Relaxed structures from a DFT study of these cases:
- tetrakis(dimethylamido)zirconium adsorbed on a full inhibitor layer of acetic acid (bound by AcOH → C2H3O2* + ½ H2; 7.4 per nm²) on bare W(110)
- the reaction Zr(NMe2)4 → C8H23N4Zr* + H* (by C-H scission; Zr(NMe2)4 = tetrakis(dimethylamido)zirconium) at a full inhibitor layer of acetic acid (bound by AcOH → C2H3O2* + ½ H2; 7.4 per nm²) on bare W(110)
- the reaction Zr(NMe2)4 → Zr(NMe2)3* + NMe2* (Zr(NMe2)4 = tetrakis(dimethylamido)zirconium) at a full inhibitor layer of acetic acid (bound by AcOH → C2H3O2* + ½ H2; 7.4 per nm²) on bare W(110)
- the reaction [C2H3O2]* + Zr(NMe2)4 → NMe2* + [C2H3O2]Zr(NMe2)3* (Zr(NMe2)4 = tetrakis(dimethylamido)zirconium) at a full inhibitor layer of acetic acid (bound by AcOH → C2H3O2* + ½ H2; 7.4 per nm²) on bare W(110)
- tetrakis(dimethylamido)zirconium adsorbed on a full inhibitor layer of acetic acid (bound by AcOH → C2H3O2* + ½ H2; 7.4 per nm²), less one molecule per cell, on bare W(110)
- the reaction Zr(NMe2)4 → C8H23N4Zr* + H* (by C-H scission; Zr(NMe2)4 = tetrakis(dimethylamido)zirconium) at a full inhibitor layer of acetic acid (bound by AcOH → C2H3O2* + ½ H2; 7.4 per nm²), less one molecule per cell, on bare W(110)
- the reaction Zr(NMe2)4 → Zr(NMe2)3* + NMe2* (Zr(NMe2)4 = tetrakis(dimethylamido)zirconium) at a full inhibitor layer of acetic acid (bound by AcOH → C2H3O2* + ½ H2; 7.4 per nm²), less one molecule per cell, on bare W(110)
- the reaction [C2H3O2]* + Zr(NMe2)4 → NMe2* + [C2H3O2]Zr(NMe2)3* (Zr(NMe2)4 = tetrakis(dimethylamido)zirconium) at a full inhibitor layer of acetic acid (bound by AcOH → C2H3O2* + ½ H2; 7.4 per nm²), less one molecule per cell, on bare W(110)

They can include metastable forms and reference structures, such as a clean host or a free molecule. Learned potentials proposed many of the starting structures, and made any amorphous part.

A slab (C28H54N4O20W84Zr), relaxed in r2SCAN+rVV10 with the first 42 atoms held:
191
Lattice="12.9382 0 0 -5.9863 11.47 0 0 0 32.5" pbc="T T F"
W 3.862 0.273 6
W 11.586 0.819 6
W 6.373 1.365 6
W 1.159 1.912 6
W 8.883 2.458 6
W 3.669 3.004 6
W -1.545 3.55 6
W 6.179 4.096 6
W 0.965 4.643 6
W 8.69 5.189 6
W 3.476 5.735 6
W -1.738 6.281 6
W 5.986 6.827 6
W 0.772 7.374 6
W 8.497 7.92 6
W 3.283 8.466 6
W -1.931 9.012 6
W 5.793 9.558 6
W 0.579 10.104 6
W -4.635 10.651 6
W 3.09 11.197 6
W 0 0 8.235
W 7.724 0.546 8.235
W 2.51 1.092 8.235
W 10.235 1.639 8.235
W 5.021 2.185 8.235
W -0.193 2.731 8.235
W 7.531 3.277 8.235
W 2.317 3.823 8.235
W 10.042 4.37 8.235
W 4.828 4.916 8.235
W -0.386 5.462 8.235
W 7.338 6.008 8.235
W 2.124 6.554 8.235
W -3.09 7.101 8.235
W 4.635 7.647 8.235
W -0.579 8.193 8.235
W 7.145 8.739 8.235
W 1.931 9.285 8.235
W -3.283 9.832 8.235
W 4.441 10.378 8.235
W -0.772 10.924 8.235
W 3.858 0.274 10.468
W 11.59 0.816 10.47
W 6.376 1.364 10.484
W 1.157 1.918 10.471
W 8.887 2.455 10.466
W 3.671 3.004 10.458
W -1.551 3.548 10.465
W 6.18 4.087 10.467
W 0.968 4.639 10.467
W 8.683 5.189 10.461
W 3.477 5.734 10.468
W -1.736 6.284 10.462
W 5.973 6.813 10.451
W 0.772 7.37 10.479
W 8.495 7.923 10.458
W 3.278 8.465 10.465
W -1.928 9.015 10.453
W 5.798 9.562 10.465
W 0.579 10.109 10.465
W -4.621 10.671 10.454
W 3.092 11.194 10.459
W 7.154 8.749 12.537
W 12.931 0 12.68
W 7.737 0.534 12.691
W 2.528 1.081 12.68
W 10.218 1.646 12.677
W 5.013 2.198 12.686
W -0.181 2.724 12.675
W 7.511 3.29 12.672
W 2.315 3.835 12.689
W 10.035 4.361 12.664
W 4.811 4.934 12.678
W -0.413 5.47 12.661
W 7.346 6.011 12.656
W 2.117 6.551 12.674
W -3.11 7.115 12.656
W 4.677 7.652 12.666
W -0.591 8.192 12.679
W 1.957 9.268 12.667
W -3.293 9.831 12.684
W 4.45 10.368 12.687
W -0.754 10.903 12.662
O 7.301 3.223 14.748
O 10.007 4.127 14.746
O 4.883 5.217 14.747
O -0.466 5.682 14.732
O -3.297 7.002 14.738
O 1.971 9.034 14.739
O -0.56 10.965 14.726
O 7.493 0.334 14.78
O 2.524 0.823 14.759
O 10.257 1.908 14.751
O 5.236 2.38 14.762
O 0.024 2.874 14.754
O 2.087 3.727 14.756
O 7.534 6.283 14.758
O 2.141 6.81 14.771
O 4.795 7.449 14.773
O -0.662 7.904 14.76
O -3.288 10.067 14.761
O 4.632 10.504 14.758
O 6.731 11.263 14.777
C 10.13 3.019 15.344
C 8.578 6.695 15.345
C -0.645 6.778 15.338
C 0.49 11.308 15.347
C 6.25 2.856 15.351
C 1.049 3.321 15.351
C 4.881 6.327 15.355
C 2.101 7.937 15.352
C 5.666 10.901 15.364
C -3.344 11.183 15.355
C 6.224 2.99 16.84
C 10.072 3.005 16.837
C 1.032 3.345 16.847
C 5.004 6.284 16.846
C -0.855 6.708 16.817
C 8.528 6.874 16.832
C 2.228 8.005 16.843
C 0.482 11.088 16.828
C 5.649 10.899 16.862
C -3.289 11.186 16.85
H -1.664 6.005 17.015
H 0.125 10.076 17.017
H 9.07 2.68 17.128
H 6.677 3.938 17.126
H 5.98 5.876 17.1
H 7.638 7.448 17.096
H 3.062 8.665 17.088
H 12.202 0.277 17.247
H 3.221 0.603 17.207
H 1.232 2.335 17.216
H 10.788 2.289 17.238
H 5.201 2.932 17.203
H 0.049 3.65 17.205
H 1.803 4.015 17.222
H 10.252 3.997 17.247
H -3.524 7.393 17.184
H -1.109 7.688 17.215
H 6.126 9.981 17.223
H -2.795 10.282 17.205
H 4.623 10.928 17.224
H -4.31 11.205 17.242
H 5.755 0.297 17.302
H 6.812 2.194 17.303
H 4.25 5.61 17.258
H 8.453 5.899 17.323
H 0.041 6.325 17.308
H 2.387 7.019 17.271
H 4.905 7.276 17.28
H 1.329 8.447 17.271
H 1.471 11.232 17.257
H 9.137 0.968 18.607
H 3.328 2.686 18.695
H -0.317 8.605 19.071
H -1.536 9.885 19.154
H 8.088 3.267 19.291
H 4.774 3.371 19.449
C 8.854 0.647 19.619
C 3.87 2.791 19.647
H 2.678 11.041 19.584
H 2.417 0.487 19.689
C -0.886 9.246 19.76
N 7.686 1.344 20.103
N 4.201 1.511 20.224
H 9.729 0.82 20.266
C 7.897 2.768 20.252
H 3.229 3.383 20.319
H -1.529 8.58 20.359
C 3.021 0.745 20.572
N -0.006 10.041 20.58
H 7.011 3.245 20.693
H 1.542 8.605 20.709
Zr 5.934 0.611 20.876
H 8.747 2.989 20.916
H -2.689 11.266 21.055
H 2.369 1.288 21.273
C 0.896 9.219 21.357
H 0.358 8.532 22.027
H 1.549 9.838 21.98
H 8.206 0.779 22.918
N 6.116 0.975 22.905
H 4.066 1.276 23.25
C 7.378 0.959 23.61
C 5.015 1.272 23.793
H 7.573 1.917 24.117
H 5.127 2.259 24.269
H 7.409 0.175 24.383
H 4.932 0.531 24.604

A slab (C28H54N4O20W84Zr), relaxed in r2SCAN+rVV10 with the first 42 atoms held:
191
Lattice="12.9382 0 0 -5.9863 11.47 0 0 0 32.5" pbc="T T F"
W 3.862 0.273 6
W 11.586 0.819 6
W 6.373 1.365 6
W 1.159 1.912 6
W 8.883 2.458 6
W 3.669 3.004 6
W -1.545 3.55 6
W 6.179 4.096 6
W 0.965 4.643 6
W 8.69 5.189 6
W 3.476 5.735 6
W -1.738 6.281 6
W 5.986 6.827 6
W 0.772 7.374 6
W 8.497 7.92 6
W 3.283 8.466 6
W -1.931 9.012 6
W 5.793 9.558 6
W 0.579 10.104 6
W -4.635 10.651 6
W 3.09 11.197 6
W 0 0 8.235
W 7.724 0.546 8.235
W 2.51 1.092 8.235
W 10.235 1.639 8.235
W 5.021 2.185 8.235
W -0.193 2.731 8.235
W 7.531 3.277 8.235
W 2.317 3.823 8.235
W 10.042 4.37 8.235
W 4.828 4.916 8.235
W -0.386 5.462 8.235
W 7.338 6.008 8.235
W 2.124 6.554 8.235
W -3.09 7.101 8.235
W 4.635 7.647 8.235
W -0.579 8.193 8.235
W 7.145 8.739 8.235
W 1.931 9.285 8.235
W -3.283 9.832 8.235
W 4.441 10.378 8.235
W -0.772 10.924 8.235
W 3.859 0.274 10.469
W 11.591 0.816 10.468
W 6.375 1.364 10.484
W 1.157 1.919 10.471
W 8.887 2.456 10.467
W 3.67 3.005 10.46
W -1.553 3.548 10.466
W 6.179 4.088 10.468
W 0.967 4.639 10.467
W 8.683 5.189 10.463
W 3.477 5.735 10.469
W -1.736 6.283 10.463
W 5.973 6.812 10.452
W 0.772 7.37 10.479
W 8.495 7.922 10.457
W 3.279 8.465 10.464
W -1.928 9.014 10.453
W 5.798 9.561 10.463
W 0.578 10.109 10.465
W -4.619 10.671 10.453
W 3.093 11.193 10.459
W 7.154 8.747 12.534
W 12.933 -0.001 12.672
W 7.735 0.534 12.687
W 2.53 1.081 12.679
W 10.218 1.645 12.678
W 5.012 2.198 12.688
W -0.182 2.723 12.675
W 7.511 3.292 12.675
W 2.314 3.837 12.69
W 10.035 4.359 12.67
W 4.81 4.935 12.681
W -0.414 5.467 12.663
W 7.346 6.013 12.659
W 2.116 6.552 12.675
W -3.109 7.113 12.656
W 4.677 7.653 12.665
W -0.591 8.191 12.68
W 1.958 9.269 12.665
W -3.293 9.83 12.682
W 4.452 10.368 12.687
W -0.756 10.901 12.664
O 7.296 3.223 14.749
O -0.467 5.68 14.732
O -3.291 7.002 14.737
O 1.969 9.037 14.733
O -0.551 10.958 14.731
O 7.499 0.336 14.774
O 2.508 0.819 14.759
O 10.24 1.9 14.754
O 5.231 2.381 14.769
O 0.032 2.85 14.753
O 2.095 3.704 14.757
O 9.995 4.118 14.756
O 4.884 5.226 14.752
O 7.538 6.288 14.762
O 2.14 6.814 14.771
O 4.795 7.458 14.771
O -0.659 7.903 14.761
O -3.306 10.063 14.757
O 4.648 10.5 14.759
O 6.747 11.257 14.765
C 8.583 6.702 15.345
C -0.636 6.777 15.339
C 2.101 7.942 15.35
C 0.502 11.302 15.344
C 6.247 2.855 15.355
C 10.104 3.008 15.351
C 1.071 3.262 15.351
C 4.882 6.338 15.356
C 5.687 10.895 15.359
C -3.38 11.177 15.354
C 6.24 2.989 16.846
C 10.085 2.984 16.848
C 1.068 3.233 16.847
C 5.012 6.304 16.847
C -0.808 6.704 16.823
C 8.533 6.903 16.83
C 2.238 8.017 16.838
C 0.514 11.085 16.825
C -3.322 11.156 16.848
C 5.658 10.916 16.855
H -1.6 5.985 17.044
H 0.12 10.09 17.033
H 6.592 3.983 17.115
H 6.01 5.948 17.098
H 7.693 7.557 17.075
H 3.064 8.693 17.067
H -2.338 10.788 17.142
H 10.816 0.078 17.177
H 9.414 2.195 17.191
H 0.68 2.274 17.193
H 5.243 2.82 17.248
H 11.09 2.753 17.21
H 2.072 3.4 17.232
H 9.769 3.946 17.247
H 0.401 4.017 17.214
H -3.481 7.352 17.183
H -1.05 7.678 17.241
H 5.47 9.907 17.232
H -4.062 10.455 17.238
H 1.52 11.184 17.227
H 5.836 0.334 17.309
H 2.505 0.679 17.261
H 6.942 2.273 17.279
H 4.294 5.596 17.263
H 8.367 5.948 17.336
H 0.113 6.334 17.276
H 2.416 7.039 17.273
H 4.866 7.29 17.28
H 1.341 8.452 17.279
H 6.594 11.296 17.258
H -2.239 8.86 18.646
H 3.243 10.778 18.61
H 2.483 5.31 18.815
H 0.792 5.6 19.238
H 3.753 9.244 19.324
H -1.266 10.162 19.341
H -1.921 6.509 19.604
C -1.798 9.239 19.58
C 3.316 10.219 19.554
H 7.208 0.484 19.664
C 1.8 5.522 19.652
H 4.261 6.51 20.159
N -0.903 8.281 20.18
H -2.636 9.491 20.249
N 2.028 10.059 20.18
H 4.022 10.768 20.198
H 1.824 4.641 20.314
N 2.163 6.733 20.345
C -1.556 7.03 20.502
C 1.431 11.327 20.545
Zr 1.035 8.388 20.84
C 3.484 6.642 20.929
H -0.86 6.345 21.009
H 0.48 11.173 21.07
H 8.068 0.437 21.218
H -2.415 7.172 21.176
H 3.732 7.557 21.481
H 3.571 5.802 21.634
N 0.98 8.606 22.901
H 2.939 9.36 22.981
H -0.996 7.957 23.191
C 2.12 9.082 23.652
C -0.134 8.301 23.769
H 1.871 9.975 24.247
H -0.455 9.183 24.346
H 2.504 8.324 24.352
H 0.114 7.514 24.499

A slab (C20H30O20W84), relaxed in r2SCAN+rVV10 with the first 42 atoms held:
154
Lattice="12.9382 0 0 -5.9863 11.47 0 0 0 25" pbc="T T F"
W 3.862 0.273 6
W 11.586 0.819 6
W 6.373 1.365 6
W 1.159 1.912 6
W 8.883 2.458 6
W 3.669 3.004 6
W -1.545 3.55 6
W 6.179 4.096 6
W 0.965 4.643 6
W 8.69 5.189 6
W 3.476 5.735 6
W -1.738 6.281 6
W 5.986 6.827 6
W 0.772 7.374 6
W 8.497 7.92 6
W 3.283 8.466 6
W -1.931 9.012 6
W 5.793 9.558 6
W 0.579 10.104 6
W -4.635 10.651 6
W 3.09 11.197 6
W 0 0 8.235
W 7.724 0.546 8.235
W 2.51 1.092 8.235
W 10.235 1.639 8.235
W 5.021 2.185 8.235
W -0.193 2.731 8.235
W 7.531 3.277 8.235
W 2.317 3.823 8.235
W 10.042 4.37 8.235
W 4.828 4.916 8.235
W -0.386 5.462 8.235
W 7.338 6.008 8.235
W 2.124 6.554 8.235
W -3.09 7.101 8.235
W 4.635 7.647 8.235
W -0.579 8.193 8.235
W 7.145 8.739 8.235
W 1.931 9.285 8.235
W -3.283 9.832 8.235
W 4.441 10.378 8.235
W -0.772 10.924 8.235
W 3.859 0.273 10.469
W 11.591 0.816 10.47
W 6.375 1.364 10.483
W 1.157 1.918 10.472
W 8.886 2.457 10.466
W 3.67 3.005 10.459
W -1.552 3.548 10.467
W 6.179 4.088 10.467
W 0.968 4.639 10.468
W 8.683 5.189 10.462
W 3.477 5.734 10.468
W -1.736 6.284 10.463
W 5.973 6.813 10.451
W 0.772 7.37 10.479
W 8.495 7.923 10.457
W 3.278 8.465 10.464
W -1.928 9.014 10.453
W 5.798 9.561 10.463
W 0.578 10.109 10.465
W -4.619 10.67 10.454
W 3.093 11.194 10.458
W 7.155 8.749 12.535
W 7.737 0.535 12.686
W 2.529 1.079 12.68
W 10.219 1.647 12.675
W 5.012 2.199 12.686
W -0.179 2.726 12.679
W 7.51 3.29 12.673
W 2.316 3.837 12.687
W 10.035 4.359 12.67
W 4.811 4.936 12.679
W -0.414 5.469 12.666
W 7.345 6.012 12.658
W 2.116 6.55 12.674
W -3.108 7.115 12.655
W 4.677 7.653 12.663
W -0.591 8.193 12.681
W 1.957 9.268 12.665
W -3.293 9.831 12.685
W 4.449 10.365 12.684
W -0.755 10.901 12.662
W 6.943 11.469 12.68
O 10.251 1.898 14.748
O 7.296 3.225 14.748
O 4.884 5.226 14.749
O -0.469 5.683 14.737
O -3.292 7.005 14.735
O 1.973 9.033 14.738
O -0.551 10.967 14.728
O 7.501 0.337 14.774
O 2.521 0.82 14.76
O 5.23 2.385 14.767
O 0.038 2.861 14.759
O 2.101 3.713 14.754
O 9.997 4.115 14.757
O 7.535 6.296 14.758
O 2.144 6.81 14.769
O 4.797 7.458 14.768
O -0.659 7.906 14.765
O -3.291 10.064 14.762
O 4.625 10.504 14.753
O 6.722 11.267 14.779
C 10.115 3.004 15.349
C 8.58 6.712 15.343
C -0.64 6.78 15.344
C 2.106 7.936 15.349
C 0.5 11.311 15.344
C 6.244 2.863 15.353
C 1.075 3.283 15.353
C 4.885 6.338 15.353
C 5.654 10.91 15.362
C -3.352 11.179 15.357
C 6.232 3.004 16.843
C 10.098 2.97 16.845
C 1.076 3.266 16.849
C 5.017 6.306 16.844
C -0.833 6.707 16.827
C 8.526 6.923 16.825
C 2.236 8.002 16.839
C 0.5 11.101 16.825
C 5.613 10.919 16.859
C -3.303 11.172 16.853
H -1.646 6.01 17.033
H 0.147 10.09 17.023
H 6.641 3.975 17.113
H 6.007 5.928 17.093
H 7.664 7.546 17.067
H 3.06 8.674 17.084
H 2.97 0.682 17.229
H 0.881 2.249 17.197
H 9.328 2.271 17.177
H 11.061 2.598 17.203
H 5.221 2.894 17.233
H 2.033 3.612 17.234
H 0.271 3.905 17.217
H -3.505 7.406 17.174
H -1.067 7.687 17.24
H 5.896 9.928 17.23
H -2.603 10.409 17.192
H -4.294 10.918 17.24
H 4.6 11.133 17.195
H 1.494 11.246 17.244
H 12.298 0.183 17.258
H 5.776 0.314 17.294
H 6.881 2.248 17.287
H 9.908 3.958 17.257
H 4.285 5.617 17.266
H 8.396 5.965 17.337
H 0.067 6.311 17.299
H 2.411 7.018 17.263
H 4.896 7.298 17.271
H 1.331 8.427 17.271

A slab (C28H54N4O20W84Zr), relaxed in r2SCAN+rVV10 with the first 42 atoms held:
191
Lattice="12.9382 0 0 -5.9863 11.47 0 0 0 32.5" pbc="T T F"
W 3.862 0.273 6
W 11.586 0.819 6
W 6.373 1.365 6
W 1.159 1.912 6
W 8.883 2.458 6
W 3.669 3.004 6
W -1.545 3.55 6
W 6.179 4.096 6
W 0.965 4.643 6
W 8.69 5.189 6
W 3.476 5.735 6
W -1.738 6.281 6
W 5.986 6.827 6
W 0.772 7.374 6
W 8.497 7.92 6
W 3.283 8.466 6
W -1.931 9.012 6
W 5.793 9.558 6
W 0.579 10.104 6
W -4.635 10.651 6
W 3.09 11.197 6
W 0 0 8.235
W 7.724 0.546 8.235
W 2.51 1.092 8.235
W 10.235 1.639 8.235
W 5.021 2.185 8.235
W -0.193 2.731 8.235
W 7.531 3.277 8.235
W 2.317 3.823 8.235
W 10.042 4.37 8.235
W 4.828 4.916 8.235
W -0.386 5.462 8.235
W 7.338 6.008 8.235
W 2.124 6.554 8.235
W -3.09 7.101 8.235
W 4.635 7.647 8.235
W -0.579 8.193 8.235
W 7.145 8.739 8.235
W 1.931 9.285 8.235
W -3.283 9.832 8.235
W 4.441 10.378 8.235
W -0.772 10.924 8.235
W 3.673 3.009 10.448
W 5.969 6.81 10.442
W 3.862 0.276 10.469
W 11.597 0.815 10.471
W 6.379 1.365 10.482
W 1.156 1.923 10.469
W 8.89 2.454 10.462
W -1.55 3.552 10.463
W 6.182 4.086 10.466
W 0.966 4.646 10.465
W 8.684 5.189 10.462
W 3.476 5.736 10.465
W -1.741 6.291 10.471
W 0.766 7.374 10.478
W 8.495 7.919 10.466
W 3.278 8.465 10.465
W -1.935 9.018 10.468
W 5.799 9.558 10.467
W 0.576 10.11 10.468
W -4.618 10.666 10.469
W 3.097 11.191 10.457
W 2.537 1.121 12.646
W 7.345 6.011 12.649
W 7.147 8.716 12.552
W 12.91 0.037 12.696
W 7.756 0.538 12.679
W 10.228 1.639 12.659
W 5.021 2.206 12.683
W -0.171 2.743 12.668
W 7.517 3.276 12.673
W 2.32 3.858 12.684
W 10.041 4.349 12.658
W 4.804 4.925 12.67
W -0.416 5.484 12.668
W 2.106 6.556 12.667
W -3.119 7.108 12.692
W 4.692 7.652 12.665
W -0.606 8.195 12.688
W 1.957 9.268 12.662
W -3.261 9.843 12.726
W 4.451 10.354 12.689
W -0.747 10.91 12.666
H -5.016 10.021 13.592
O 2.537 0.947 14.705
O 10.286 1.872 14.747
O 2.112 3.757 14.749
O 10.054 4.088 14.75
O 4.858 5.198 14.747
O -0.453 5.695 14.746
O 7.527 6.085 14.734
O 1.978 9.035 14.738
O -0.492 10.985 14.733
O 12.623 0.05 14.831
O 7.563 0.344 14.766
O 5.234 2.369 14.763
O 0.051 2.903 14.752
O 7.305 3.201 14.761
O -3.312 6.829 14.801
O 2.148 6.81 14.758
O 4.804 7.431 14.783
O -0.667 7.917 14.782
O 4.636 10.51 14.771
O -3.095 10.215 14.851
C 10.229 2.987 15.342
C 1.089 3.318 15.345
C 8.612 6.309 15.35
C 2.124 7.935 15.34
C 0.566 11.316 15.341
C 6.254 2.823 15.357
C 4.874 6.303 15.357
C -0.609 6.791 15.357
C 5.594 11.07 15.376
C -3.188 11.366 15.36
H 8.132 8.597 15.703
H 6.322 8.8 16.087
C 7.35 8.805 16.426
C 2.997 0.096 16.829
C 10.398 2.98 16.832
C 1.104 3.279 16.843
H 8.435 4.818 16.814
C 8.657 5.884 16.785
C 5.015 6.249 16.849
C 2.333 7.999 16.82
C 0.593 11.085 16.82
C 6.237 2.919 16.852
C -0.701 6.728 16.851
C 5.427 11.205 16.865
H 3.352 1.112 16.996
H 3.248 8.567 16.991
H 0.212 10.082 17.014
H 10.537 0.345 17.072
H 11.298 2.422 17.081
H 6.413 3.951 17.147
H -1.366 5.913 17.131
H 6.015 5.889 17.08
H 0.887 2.262 17.179
H 2.076 3.593 17.22
H 0.324 3.936 17.232
H 10.482 3.99 17.221
H 9.631 6.075 17.221
H -3.259 8.77 17.157
H -2.284 10.842 17.225
H 1.603 11.194 17.207
H 12.302 0.188 17.315
H 5.915 0.317 17.324
H 7.047 2.317 17.269
H 9.544 2.482 17.302
H 5.28 2.589 17.252
H 4.299 5.536 17.263
H 0.279 6.494 17.268
H 2.433 7.007 17.251
H 4.883 7.226 17.305
H -1.057 7.671 17.263
H 1.52 8.538 17.302
H 5.213 10.206 17.268
H -3.95 11.448 17.34
H 7.897 6.41 17.362
N 7.653 9.086 17.681
C -3.886 8.818 18.051
H 3.34 10.252 18.237
H -3.825 7.871 18.591
H -3.498 9.591 18.714
C 3.312 10.353 19.317
H 2.203 1.532 19.365
Zr 6.625 10.045 19.379
H -0.098 2.403 19.539
H 2.865 11.334 19.55
H 2.62 9.589 19.704
H 6.394 7.311 19.802
H -3.46 11.328 19.835
N 0.486 0.398 19.868
N 4.625 10.225 19.901
C 1.889 0.721 20.038
H 11.539 1.315 20.053
C -0.342 1.55 20.189
H 7.895 6.771 20.562
C 7.035 7.449 20.685
N 7.444 8.832 20.814
H 2.094 1.051 21.067
H -0.19 1.878 21.228
C 4.524 10.352 21.35
H 6.462 7.103 21.558
H 4.054 11.308 21.628
H 3.917 9.546 21.789
H 5.508 10.318 21.827
H -3.744 8.472 21.939
C -4.672 9.064 21.972
H -4.397 10.118 22.037
H 7.748 8.792 22.905

A slab (C28H54N4O20W84Zr), relaxed in r2SCAN+rVV10 with the first 42 atoms held:
191
Lattice="12.9382 0 0 -5.9863 11.47 0 0 0 32.5" pbc="T T F"
W 3.862 0.273 6
W 11.586 0.819 6
W 6.373 1.365 6
W 1.159 1.912 6
W 8.883 2.458 6
W 3.669 3.004 6
W -1.545 3.55 6
W 6.179 4.096 6
W 0.965 4.643 6
W 8.69 5.189 6
W 3.476 5.735 6
W -1.738 6.281 6
W 5.986 6.827 6
W 0.772 7.374 6
W 8.497 7.92 6
W 3.283 8.466 6
W -1.931 9.012 6
W 5.793 9.558 6
W 0.579 10.104 6
W -4.635 10.651 6
W 3.09 11.197 6
W 0 0 8.235
W 7.724 0.546 8.235
W 2.51 1.092 8.235
W 10.235 1.639 8.235
W 5.021 2.185 8.235
W -0.193 2.731 8.235
W 7.531 3.277 8.235
W 2.317 3.823 8.235
W 10.042 4.37 8.235
W 4.828 4.916 8.235
W -0.386 5.462 8.235
W 7.338 6.008 8.235
W 2.124 6.554 8.235
W -3.09 7.101 8.235
W 4.635 7.647 8.235
W -0.579 8.193 8.235
W 7.145 8.739 8.235
W 1.931 9.285 8.235
W -3.283 9.832 8.235
W 4.441 10.378 8.235
W -0.772 10.924 8.235
W 5.969 6.806 10.442
W 3.859 0.278 10.472
W 11.596 0.816 10.474
W 6.378 1.367 10.484
W 1.158 1.92 10.478
W 8.891 2.456 10.463
W 3.672 3.007 10.457
W -1.549 3.55 10.463
W 6.181 4.087 10.467
W 0.968 4.641 10.468
W 8.684 5.189 10.458
W 3.476 5.734 10.467
W -1.736 6.287 10.462
W 0.77 7.373 10.477
W 8.493 7.92 10.458
W 3.277 8.465 10.463
W -1.931 9.02 10.456
W 5.798 9.559 10.466
W 0.577 10.112 10.464
W -4.62 10.67 10.467
W 3.096 11.194 10.456
W 7.136 8.712 12.536
W 12.905 0.032 12.71
W 7.749 0.541 12.683
W 2.544 1.107 12.679
W 10.225 1.648 12.669
W 5.022 2.206 12.695
W -0.176 2.737 12.677
W 7.517 3.289 12.674
W 2.32 3.851 12.698
W 10.037 4.36 12.665
W 4.808 4.931 12.68
W -0.415 5.482 12.667
W 7.35 6.014 12.655
W 2.108 6.553 12.674
W -3.109 7.105 12.657
W 4.684 7.654 12.661
W -0.596 8.198 12.676
W 1.955 9.269 12.664
W -3.254 9.836 12.707
W 4.442 10.361 12.69
W -0.749 10.91 12.665
H -5.011 10.026 13.551
O 10.255 1.907 14.741
O 0.031 2.897 14.746
O 7.312 3.231 14.744
O 10.012 4.123 14.741
O 4.892 5.227 14.741
O -0.466 5.705 14.736
O 7.543 6.264 14.744
O -3.292 6.988 14.731
O 1.978 9.037 14.73
O 4.602 10.509 14.743
O -0.519 10.987 14.718
O 7.533 0.347 14.766
O 2.537 0.855 14.751
O 5.248 2.394 14.77
O 2.096 3.734 14.758
O 2.153 6.818 14.757
O 4.805 7.455 14.758
O -0.657 7.926 14.756
O -3.133 10.115 14.801
O 6.627 11.439 14.836
C 10.142 3.016 15.342
C 8.589 6.663 15.343
C -0.631 6.804 15.343
C 2.126 7.943 15.344
C 0.533 11.321 15.339
C 6.263 2.872 15.357
C 1.064 3.308 15.354
C 4.903 6.339 15.351
C 5.582 10.989 15.388
C -3.267 11.233 15.373
C 6.258 3.007 16.846
C 10.144 2.999 16.835
C 1.052 3.278 16.848
C 5.063 6.305 16.836
C -0.795 6.745 16.828
C 8.547 6.804 16.829
C 2.305 8.006 16.825
C 0.536 11.094 16.815
C 5.47 10.976 16.878
C -3.245 11.288 16.864
H 3.18 8.623 17.039
H 0.19 10.077 17.001
H 6.746 3.938 17.126
H 6.021 5.841 17.06
H -1.584 6.031 17.062
H 7.691 7.413 17.122
H 3.284 0.704 17.196
H 0.866 2.256 17.184
H 10.991 2.416 17.197
H 9.235 2.504 17.181
H 5.241 2.977 17.234
H 2 3.631 17.247
H 0.234 3.899 17.215
H 10.18 4.009 17.237
H -3.485 7.277 17.194
H -1.046 7.724 17.232
H 5.586 9.949 17.242
H 1.528 11.242 17.237
H 4.473 11.307 17.168
H -4.274 11.382 17.221
H 12.211 0.137 17.346
H 5.805 0.291 17.297
H 6.839 2.197 17.29
H 4.29 5.673 17.275
H 8.431 5.822 17.295
H 0.124 6.379 17.288
H 2.437 7.015 17.25
H 5.042 7.298 17.278
H 1.448 8.491 17.288
H -2.81 10.382 17.281
H 7.61 9.695 18.298
H 9.099 0.865 18.797
H 2.617 9.984 18.951
C 7.541 9.113 19.217
H 6.619 6.424 19.382
N 6.334 8.507 19.513
H -4.464 8.647 19.545
H 1.624 1.764 19.606
H 2.057 0.04 19.654
C 9.565 0.814 19.798
H 10.349 1.575 19.831
C 3.099 9.958 19.942
C 6.402 7.201 20.13
H 3.529 8.955 20.053
N 4.118 10.976 20.062
C 1.627 0.857 20.234
H 8.783 1.1 20.52
H 5.449 6.951 20.603
Zr 6.017 10.325 20.638
N 0.306 0.5 20.68
H 2.3 10.067 20.693
H 7.187 7.142 20.899
H -0.433 2.472 21.001
H 2.3 1.064 21.083
C -0.271 1.52 21.533
H 11.688 1.199 21.917
H 4.168 8.658 22.349
H 0.362 1.734 22.408
N 6.02 9.624 22.584
C 4.924 8.849 23.117
H -5.109 10.503 23.168
H 5.26 7.871 23.498
C 7.014 9.912 23.593
H 4.419 9.365 23.949
H 7.449 8.99 24.01
H 6.59 10.476 24.438
